Relaxed surfaces of Zr4Cu3 (I4/mmm)

Miller indices refer to the conventional cell with roughly a = 3.2 Å, c = 24.2 Å. A slab's termination, or an adsorbate's site, needn't be the most stable one. Unless it was free, the lattice is the bulk crystal's, which may come from another functional.

A (107) slab (30 Cu and 40 Zr atoms), relaxed in r2SCAN with the first 14 atoms held:
70
Lattice="3.239 0 0 0 33.2429 0 0 0 24.7617" pbc="T T F"
Zr 0 14.755 12.237
Zr 1.619 31.376 12.237
Zr 0 10.09 12.316
Cu 1.619 12.412 12.267
Zr 1.619 26.711 12.316
Cu 0 29.034 12.267
Zr 0 5.48 12.446
Cu 1.619 7.785 12.381
Zr 1.619 22.102 12.446
Cu 0 24.406 12.381
Zr 0 0.815 12.524
Cu 1.619 3.158 12.494
Zr 1.619 17.437 12.524
Cu 0 19.779 12.494
Zr 0 14.48 7.504
Zr 1.619 31.101 7.504
Zr 1.619 2.544 7.594
Zr 0 9.923 7.633
Zr 0 19.165 7.594
Zr 1.619 26.544 7.633
Cu 0 0.156 7.759
Zr 0 5.264 7.788
Cu 1.619 16.777 7.759
Zr 1.619 21.885 7.788
Cu 1.619 12.223 7.859
Cu 0 28.844 7.859
Cu 1.619 7.629 7.993
Cu 0 24.25 7.993
Cu 1.619 14.581 9.699
Cu 0 31.203 9.699
Cu 1.619 9.975 9.821
Cu 0 26.597 9.821
Zr 1.619 0.334 9.927
Zr 0 16.955 9.927
Cu 1.619 5.36 10.015
Zr 0 12.284 10.004
Cu 0 21.981 10.015
Zr 1.619 28.905 10.004
Zr 0 7.694 10.128
Zr 1.619 24.316 10.128
Zr 0 3.024 10.164
Zr 1.619 19.645 10.164
Zr 0 7.876 14.634
Zr 0 12.546 14.598
Zr 1.619 24.497 14.634
Zr 1.619 29.168 14.598
Cu 1.619 10.21 14.747
Cu 0 26.832 14.747
Zr 0 3.286 14.757
Zr 1.619 15.236 14.834
Zr 1.619 19.908 14.757
Zr 0 31.858 14.834
Cu 1.619 5.595 14.941
Cu 0 22.216 14.941
Cu 1.619 0.989 15.063
Cu 0 17.61 15.063
Cu 1.619 7.941 16.769
Cu 0 24.563 16.769
Cu 1.619 3.347 16.902
Cu 0 19.969 16.902
Zr 0 10.306 16.973
Cu 0 15.414 17.003
Zr 1.619 26.928 16.973
Cu 1.619 32.036 17.003
Zr 0 5.647 17.129
Zr 1.619 22.269 17.129
Zr 1.619 13.026 17.168
Zr 0 29.648 17.168
Zr 0 1.09 17.258
Zr 1.619 17.712 17.258

A (110) slab (30 Cu and 40 Zr atoms), relaxed in r2SCAN:
70
Lattice="4.5806 0 0 0 24.3111 0 0 0 24.1612" pbc="T T F"
Zr 0 1.645 7.413
Zr 2.29 10.511 7.413
Zr 2.29 13.8 7.413
Zr 0 22.666 7.413
Zr 0 4.931 7.634
Zr 2.29 7.225 7.634
Zr 2.29 17.087 7.634
Zr 0 19.38 7.634
Cu 2.29 0 7.709
Cu 2.29 3.283 7.719
Cu 0 8.872 7.719
Cu 0 12.156 7.709
Cu 0 15.439 7.719
Cu 2.29 21.028 7.719
Cu 0 0 9.558
Cu 2.29 12.156 9.558
Cu 0 3.218 9.7
Cu 2.29 8.938 9.7
Cu 2.29 15.373 9.7
Cu 0 21.093 9.7
Zr 2.29 1.639 9.823
Zr 2.29 5.015 9.819
Zr 0 7.141 9.819
Zr 0 10.517 9.823
Zr 0 13.795 9.823
Zr 0 17.17 9.819
Zr 2.29 19.296 9.819
Zr 2.29 22.672 9.823
Cu 2.29 0 12.081
Zr 0 1.589 12.081
Cu 2.29 3.267 12.081
Zr 0 4.957 12.081
Zr 2.29 7.199 12.081
Cu 0 8.889 12.081
Zr 2.29 10.567 12.081
Cu 0 12.156 12.081
Zr 2.29 13.744 12.081
Cu 0 15.423 12.081
Zr 2.29 17.112 12.081
Zr 0 19.354 12.081
Cu 2.29 21.044 12.081
Zr 0 22.722 12.081
Zr 2.29 1.639 14.339
Zr 2.29 5.015 14.342
Zr 0 7.141 14.342
Zr 0 10.517 14.339
Zr 0 13.795 14.339
Zr 0 17.17 14.342
Zr 2.29 19.296 14.342
Zr 2.29 22.672 14.339
Cu 0 3.218 14.461
Cu 2.29 8.938 14.461
Cu 2.29 15.373 14.461
Cu 0 21.093 14.461
Cu 0 0 14.603
Cu 2.29 12.156 14.603
Cu 2.29 3.283 16.443
Cu 0 8.872 16.443
Cu 0 15.439 16.443
Cu 2.29 21.028 16.443
Cu 2.29 0 16.452
Zr 0 4.931 16.527
Zr 2.29 7.225 16.527
Cu 0 12.156 16.452
Zr 2.29 17.087 16.527
Zr 0 19.38 16.527
Zr 0 1.645 16.749
Zr 2.29 10.511 16.749
Zr 2.29 13.8 16.749
Zr 0 22.666 16.749

A (001) slab (6 Cu and 8 Zr atoms, net moment 0.5 μB), relaxed in r2SCAN with the first 8 atoms held:
14
Lattice="3.239 0 0 0 3.239 0 0 0 37.6458" pbc="T T F"
Cu 0 0 12.448
Zr 1.619 1.619 14.141
Zr 0 0 16.298
Cu 1.619 1.619 17.99
Zr 0 0 19.656
Cu 1.619 1.619 21.297
Zr 0 0 22.938
Cu 1.619 1.619 24.603
Zr 1.619 1.619 7.562
Cu 0 0 9.096
Zr 1.619 1.619 10.78
Zr 0 0 26.296
Zr 1.619 1.619 28.456
Cu 0 0 30.003

A (101) slab (24 Cu and 32 Zr atoms), relaxed in r2SCAN with the first 20 atoms held:
56
Lattice="3.239 0 0 0 24.526 0 0 0 27.3341" pbc="T T F"
Zr 1.619 0.985 11.588
Zr 0 13.248 11.588
Zr 1.619 4.314 12.031
Zr 0 16.577 12.031
Cu 1.619 8.13 12.539
Cu 0 20.393 12.539
Cu 1.619 11.407 12.976
Cu 0 23.67 12.976
Cu 0 2.422 13.413
Cu 1.619 14.685 13.413
Zr 0 6.238 13.921
Zr 1.619 18.501 13.921
Zr 0 9.567 14.365
Zr 1.619 21.83 14.365
Zr 1.619 0.558 14.798
Zr 0 12.821 14.798
Zr 1.619 3.886 15.242
Zr 0 16.149 15.242
Cu 1.619 7.702 15.75
Cu 0 19.965 15.75
Zr 0 7.263 7.645
Zr 1.619 19.526 7.645
Zr 0 10.351 7.977
Zr 1.619 22.614 7.977
Zr 1.619 1.329 8.545
Zr 0 13.592 8.545
Zr 1.619 4.834 8.804
Zr 0 17.096 8.804
Cu 1.619 8.58 9.445
Cu 0 20.843 9.445
Cu 1.619 11.728 9.731
Cu 0 23.991 9.731
Cu 0 2.973 10.087
Cu 1.619 15.236 10.087
Zr 0 6.644 10.741
Zr 1.619 18.907 10.741
Zr 0 10.004 11.191
Zr 1.619 22.267 11.191
Cu 1.619 10.794 16.185
Cu 0 23.057 16.185
Cu 0 2.168 16.633
Cu 1.619 14.431 16.633
Zr 0 5.715 17.14
Zr 1.619 17.978 17.14
Zr 0 9.062 17.724
Zr 1.619 21.325 17.724
Zr 1.619 0.146 17.852
Zr 0 12.409 17.852
Zr 1.619 3.445 18.51
Zr 0 15.708 18.51
Cu 1.619 7.051 18.841
Cu 0 19.314 18.841
Cu 1.619 10.781 19.268
Cu 0 23.044 19.268
Cu 0 1.311 19.621
Cu 1.619 13.574 19.621

A (001) slab (6 Cu and 8 Zr atoms), relaxed in r2SCAN:
14
Lattice="3.239 0 0 0 3.239 0 0 0 37.1542" pbc="T T F"
Zr 1.619 1.619 7.614
Cu 0 0 9.165
Zr 1.619 1.619 10.844
Cu 0 0 12.484
Zr 1.619 1.619 14.14
Cu 0 0 15.803
Zr 1.619 1.619 17.499
Zr 0 0 19.655
Cu 1.619 1.619 21.351
Zr 0 0 23.014
Cu 1.619 1.619 24.67
Zr 0 0 26.31
Cu 1.619 1.619 27.989
Zr 0 0 29.539

A (111) slab (30 Cu and 40 Zr atoms), relaxed in r2SCAN:
70
Lattice="4.5806 0 0 2.2903 24.4188 0 0 0 26.1987" pbc="T T F"
Zr 2.29 7.601 7.723
Zr 2.29 10.68 7.746
Cu 4.581 9.24 8.002
Cu 4.581 12.075 8.245
Zr 2.29 13.873 8.185
Cu 4.581 15.678 8.466
Zr 2.29 17.237 8.516
Zr 4.581 19.452 8.807
Zr 4.581 22.75 8.782
Cu 2.29 21.118 9.023
Zr 2.29 1.565 9.329
Cu 2.29 24.274 9.269
Zr 2.29 4.927 9.494
Cu 4.581 3.319 9.586
Zr 4.581 7.125 9.749
Cu 2.29 9.088 9.977
Cu 2.29 11.898 10.138
Zr 4.581 10.449 10.363
Zr 4.581 13.751 10.356
Cu 2.29 15.465 10.535
Zr 4.581 17.061 10.775
Zr 2.29 19.174 10.955
Cu 4.581 21.117 10.996
Zr 2.29 22.538 11.243
Cu 4.581 23.975 11.182
Zr 4.581 1.426 11.52
Cu 2.29 3.239 11.627
Zr 4.581 4.804 11.828
Zr 2.29 6.896 11.952
Cu 4.581 8.441 12.25
Zr 2.29 10.256 12.593
Cu 4.581 12.003 12.6
Zr 2.29 13.492 12.583
Cu 4.581 15.076 12.825
Zr 2.29 16.812 13.05
Zr 4.581 19.063 13.143
Cu 2.29 20.799 13.364
Zr 2.29 1.201 13.598
Zr 4.581 22.383 13.613
Cu 2.29 23.875 13.591
Cu 4.581 3.016 13.942
Zr 2.29 4.562 14.241
Zr 4.581 6.655 14.366
Cu 2.29 8.221 14.565
Zr 4.581 10.033 14.67
Cu 2.29 11.9 15.014
Zr 4.581 13.339 14.951
Cu 2.29 14.76 15.202
Zr 4.581 16.703 15.238
Zr 2.29 18.814 15.417
Cu 4.581 20.407 15.661
Zr 4.581 1.008 15.829
Zr 2.29 22.125 15.835
Cu 4.581 23.981 16.055
Cu 2.29 2.368 16.215
Zr 4.581 4.333 16.443
Cu 4.581 8.143 16.606
Zr 2.29 6.531 16.698
Zr 2.29 9.892 16.865
Cu 4.581 11.599 16.922
Cu 4.581 14.76 17.171
Zr 2.29 13.125 17.412
Zr 2.29 16.425 17.388
Zr 4.581 18.637 17.679
Cu 2.29 20.197 17.725
Cu 2.29 23.801 17.946
Zr 4.581 22.003 18.004
Cu 4.581 2.218 18.19
Zr 2.29 0.778 18.448
Zr 2.29 3.857 18.467

A (106) slab (30 Cu and 40 Zr atoms, net moment 0.6 μB), relaxed in r2SCAN with the first 25 atoms held:
70
Lattice="3.239 0 0 0 31.1241 0 0 0 27.5236" pbc="T T F"
Cu 0 4.605 11.503
Zr 1.619 2.293 11.728
Cu 0 0 11.968
Zr 1.619 28.831 12.209
Cu 0 26.519 12.434
Zr 0 21.489 12.56
Zr 1.619 24.185 12.642
Cu 1.619 19.156 12.768
Zr 0 16.844 12.993
Cu 1.619 14.551 13.233
Zr 0 12.258 13.474
Cu 1.619 9.946 13.699
Zr 1.619 4.916 13.825
Zr 0 7.612 13.907
Cu 0 2.583 14.033
Zr 1.619 0.271 14.258
Cu 0 29.102 14.498
Zr 1.619 26.808 14.739
Cu 0 24.496 14.964
Zr 0 19.467 15.09
Zr 1.619 22.163 15.172
Cu 1.619 17.134 15.298
Zr 0 14.822 15.523
Cu 1.619 12.528 15.763
Zr 0 10.235 16.004
Zr 0 25.503 7.588
Zr 0 20.827 7.834
Zr 1.619 28.184 7.785
Cu 1.619 23.144 7.936
Zr 0 16.332 8.305
Cu 1.619 18.627 8.392
Zr 0 11.737 8.819
Zr 1.619 9.03 8.86
Cu 1.619 14.097 8.864
Zr 1.619 4.354 9.232
Cu 0 6.672 9.204
Cu 0 2.067 9.592
Zr 1.619 30.829 9.634
Cu 1.619 21.083 10.014
Cu 0 28.491 9.981
Zr 0 23.45 10.083
Zr 1.619 26.124 10.142
Cu 1.619 16.544 10.481
Zr 0 18.849 10.527
Cu 1.619 11.973 11.029
Zr 0 14.306 10.995
Zr 1.619 6.985 11.351
Zr 0 9.674 11.387
Zr 1.619 2.89 16.347
Zr 0 5.584 16.382
Cu 1.619 7.956 16.417
Cu 0 0.61 16.722
Zr 1.619 29.409 16.729
Zr 1.619 24.898 17.204
Cu 0 27.202 17.214
Cu 0 22.636 17.458
Cu 1.619 15.079 17.647
Zr 0 17.461 17.632
Zr 1.619 20.154 17.655
Zr 0 12.761 18.042
Cu 1.619 10.432 18.14
Cu 1.619 5.9 18.534
Zr 0 8.2 18.617
Zr 1.619 0.843 18.928
Zr 0 3.551 18.878
Cu 0 29.616 18.862
Cu 0 25.054 19.347
Zr 1.619 27.378 19.402
Zr 1.619 22.772 19.685
Cu 0 20.448 19.784

A (100) slab (24 Cu and 32 Zr atoms), relaxed in r2SCAN with the first 28 atoms held:
56
Lattice="3.239 0 0 0 24.3111 0 0 0 26.3364" pbc="T T F"
Cu 0 0 10.739
Cu 0 3.307 10.739
Zr 0 7.156 10.739
Zr 0 10.514 10.739
Zr 0 13.797 10.739
Zr 0 17.155 10.739
Cu 0 21.005 10.739
Zr 1.619 1.641 12.358
Zr 1.619 4.999 12.358
Cu 1.619 8.849 12.358
Cu 1.619 12.156 12.358
Cu 1.619 15.462 12.358
Zr 1.619 19.312 12.358
Zr 1.619 22.67 12.358
Cu 0 0 13.978
Cu 0 3.307 13.978
Zr 0 7.156 13.978
Zr 0 10.514 13.978
Zr 0 13.797 13.978
Zr 0 17.155 13.978
Cu 0 21.005 13.978
Zr 1.619 1.641 15.597
Zr 1.619 4.999 15.597
Cu 1.619 8.849 15.597
Cu 1.619 12.156 15.597
Cu 1.619 15.462 15.597
Zr 1.619 19.312 15.597
Zr 1.619 22.67 15.597
Cu 0 0 7.597
Cu 0 3.361 7.627
Zr 0 7.211 7.576
Zr 0 10.485 7.581
Zr 0 13.826 7.581
Zr 0 17.1 7.576
Cu 0 20.95 7.627
Zr 1.619 1.657 9.074
Zr 1.619 5.045 9.091
Cu 1.619 8.812 9.124
Cu 1.619 12.156 9.063
Cu 1.619 15.499 9.124
Zr 1.619 19.266 9.091
Zr 1.619 22.655 9.074
Cu 0 3.338 17.212
Zr 0 7.112 17.246
Zr 0 17.2 17.246
Cu 0 20.973 17.212
Cu 0 0 17.273
Zr 0 10.498 17.262
Zr 0 13.813 17.262
Cu 1.619 8.798 18.711
Cu 1.619 12.156 18.739
Cu 1.619 15.513 18.711
Zr 1.619 1.669 18.758
Zr 1.619 4.941 18.76
Zr 1.619 19.37 18.76
Zr 1.619 22.642 18.758

A (112) slab (30 Cu and 40 Zr atoms), relaxed in r2SCAN:
70
Lattice="4.5806 0 0 0 24.7389 0 0 0 25.8541" pbc="T T F"
Zr 0 7.253 7.745
Zr 0 19.623 7.745
Zr 0 10.321 8.036
Zr 0 22.69 8.036
Cu 2.29 8.844 8.121
Cu 2.29 21.213 8.121
Cu 2.29 11.704 8.663
Cu 2.29 24.073 8.663
Zr 0 1.069 8.838
Zr 0 13.438 8.838
Cu 2.29 2.848 9.205
Cu 2.29 15.218 9.205
Zr 0 4.419 9.266
Zr 0 16.789 9.266
Zr 2.29 6.583 9.707
Zr 2.29 18.952 9.707
Cu 0 8.518 10.137
Cu 0 20.887 10.137
Zr 2.29 9.858 10.556
Cu 0 11.28 10.551
Zr 2.29 22.227 10.556
Cu 0 23.649 10.551
Zr 2.29 0.794 10.968
Zr 2.29 13.164 10.968
Cu 0 2.574 11.264
Cu 0 14.944 11.264
Zr 2.29 4.095 11.59
Zr 2.29 16.465 11.59
Zr 0 6.166 11.879
Zr 0 18.535 11.879
Cu 2.29 7.717 12.291
Cu 2.29 20.086 12.291
Zr 0 9.457 12.826
Zr 0 21.826 12.826
Cu 2.29 11.097 12.927
Cu 2.29 23.467 12.927
Zr 0 0.368 13.028
Zr 0 12.738 13.028
Cu 2.29 2.108 13.563
Cu 2.29 14.477 13.563
Zr 0 3.659 13.975
Zr 0 16.029 13.975
Zr 2.29 5.73 14.264
Zr 2.29 18.099 14.264
Cu 0 7.251 14.59
Cu 0 19.62 14.59
Zr 2.29 9.031 14.886
Zr 2.29 21.4 14.886
Cu 0 10.915 15.303
Zr 2.29 12.337 15.298
Cu 0 23.284 15.303
Zr 2.29 24.706 15.298
Cu 0 1.308 15.717
Cu 0 13.677 15.717
Zr 2.29 3.242 16.147
Zr 2.29 15.612 16.147
Zr 0 5.406 16.588
Cu 2.29 6.977 16.65
Zr 0 17.775 16.588
Cu 2.29 19.346 16.65
Zr 0 8.756 17.016
Zr 0 21.126 17.016
Cu 2.29 10.491 17.191
Cu 2.29 22.86 17.191
Cu 2.29 0.981 17.733
Cu 2.29 13.351 17.733
Zr 0 11.874 17.818
Zr 0 24.243 17.818
Zr 0 2.572 18.109
Zr 0 14.941 18.109

A (102) slab (24 Cu and 32 Zr atoms, net moment 1.6 μB), relaxed in r2SCAN with the first 21 atoms held:
56
Lattice="3.239 0 0 0 25.1594 0 0 0 27.2414" pbc="T T F"
Cu 1.619 8.134 11.343
Cu 0 2.361 11.481
Zr 1.619 22.323 11.772
Zr 0 16.577 11.917
Cu 1.619 11.329 12.195
Zr 0 6.081 12.472
Zr 1.619 0.335 12.617
Cu 0 20.296 12.908
Cu 1.619 14.524 13.046
Zr 0 9.326 13.337
Zr 1.619 3.58 13.482
Cu 0 23.491 13.76
Zr 1.619 18.244 14.037
Zr 0 12.498 14.182
Cu 1.619 7.3 14.473
Cu 0 1.527 14.611
Zr 1.619 21.489 14.902
Zr 0 15.743 15.047
Cu 1.619 10.495 15.324
Zr 0 5.247 15.602
Zr 1.619 24.66 15.747
Cu 0 0.13 7.614
Zr 1.619 20.125 7.918
Zr 0 14.139 8.189
Cu 1.619 9.203 8.329
Cu 0 3.196 8.482
Zr 0 17.581 8.734
Zr 1.619 23.188 8.654
Cu 1.619 12.032 9.036
Zr 0 6.967 9.349
Zr 1.619 1.188 9.475
Cu 1.619 15.618 9.822
Cu 0 21.125 9.854
Zr 0 10.16 10.207
Zr 1.619 4.48 10.325
Cu 0 24.332 10.665
Zr 1.619 19.051 10.932
Zr 0 13.347 10.998
Cu 0 19.558 16.042
Cu 1.619 13.791 16.166
Zr 0 8.487 16.519
Zr 1.619 2.785 16.571
Cu 0 22.473 16.94
Zr 1.619 17.363 17.132
Zr 0 11.712 17.284
Cu 0 0.771 17.652
Cu 1.619 6.216 17.706
Zr 1.619 20.565 18.119
Zr 0 14.919 18.196
Cu 1.619 9.833 18.45
Zr 1.619 23.829 18.741
Zr 0 4.238 18.776
Cu 0 18.36 19.012
Cu 1.619 12.666 19.162
Zr 0 7.721 19.319
Zr 1.619 1.704 19.6

A (102) slab (24 Cu and 32 Zr atoms, net moment 0.1 μB), relaxed in r2SCAN with the first 22 atoms held:
56
Lattice="3.239 0 0 0 25.1594 0 0 0 28.0928" pbc="T T F"
Zr 1.619 19.078 11.759
Zr 0 13.332 11.904
Cu 1.619 8.134 12.195
Cu 0 2.361 12.333
Zr 1.619 22.323 12.623
Zr 0 16.577 12.768
Cu 1.619 11.329 13.046
Zr 0 6.081 13.324
Zr 1.619 0.335 13.469
Cu 0 20.296 13.76
Cu 1.619 14.524 13.897
Zr 0 9.326 14.188
Zr 1.619 3.58 14.333
Cu 0 23.491 14.611
Zr 1.619 18.244 14.889
Zr 0 12.498 15.034
Cu 1.619 7.3 15.324
Cu 0 1.527 15.462
Zr 1.619 21.489 15.753
Zr 0 15.743 15.898
Cu 1.619 10.495 16.176
Zr 0 5.247 16.454
Cu 0 22.331 7.663
Zr 0 11.066 8.094
Cu 0 24.969 8.403
Zr 1.619 20.113 8.676
Zr 0 14.081 8.884
Cu 1.619 9.065 9.24
Cu 0 3.42 9.342
Zr 0 17.537 9.624
Zr 1.619 23.168 9.622
Cu 1.619 12.088 10.002
Zr 1.619 1.257 10.193
Zr 0 6.885 10.169
Cu 1.619 15.502 10.669
Cu 0 21.021 10.702
Zr 0 10.112 11.114
Zr 1.619 4.45 11.236
Cu 0 24.499 11.516
Zr 1.619 24.653 16.555
Cu 1.619 13.773 16.945
Cu 0 19.277 17.006
Zr 1.619 2.766 17.419
Zr 0 8.494 17.445
Cu 0 22.778 17.807
Zr 0 11.683 18.112
Zr 1.619 17.268 18.05
Cu 1.619 6.368 18.345
Cu 0 0.676 18.461
Zr 1.619 20.761 18.71
Zr 0 14.708 18.98
Cu 1.619 9.848 19.314
Zr 0 4.319 19.539
Zr 1.619 23.924 19.718
Cu 1.619 12.511 20.072
Zr 1.619 1.803 20.407
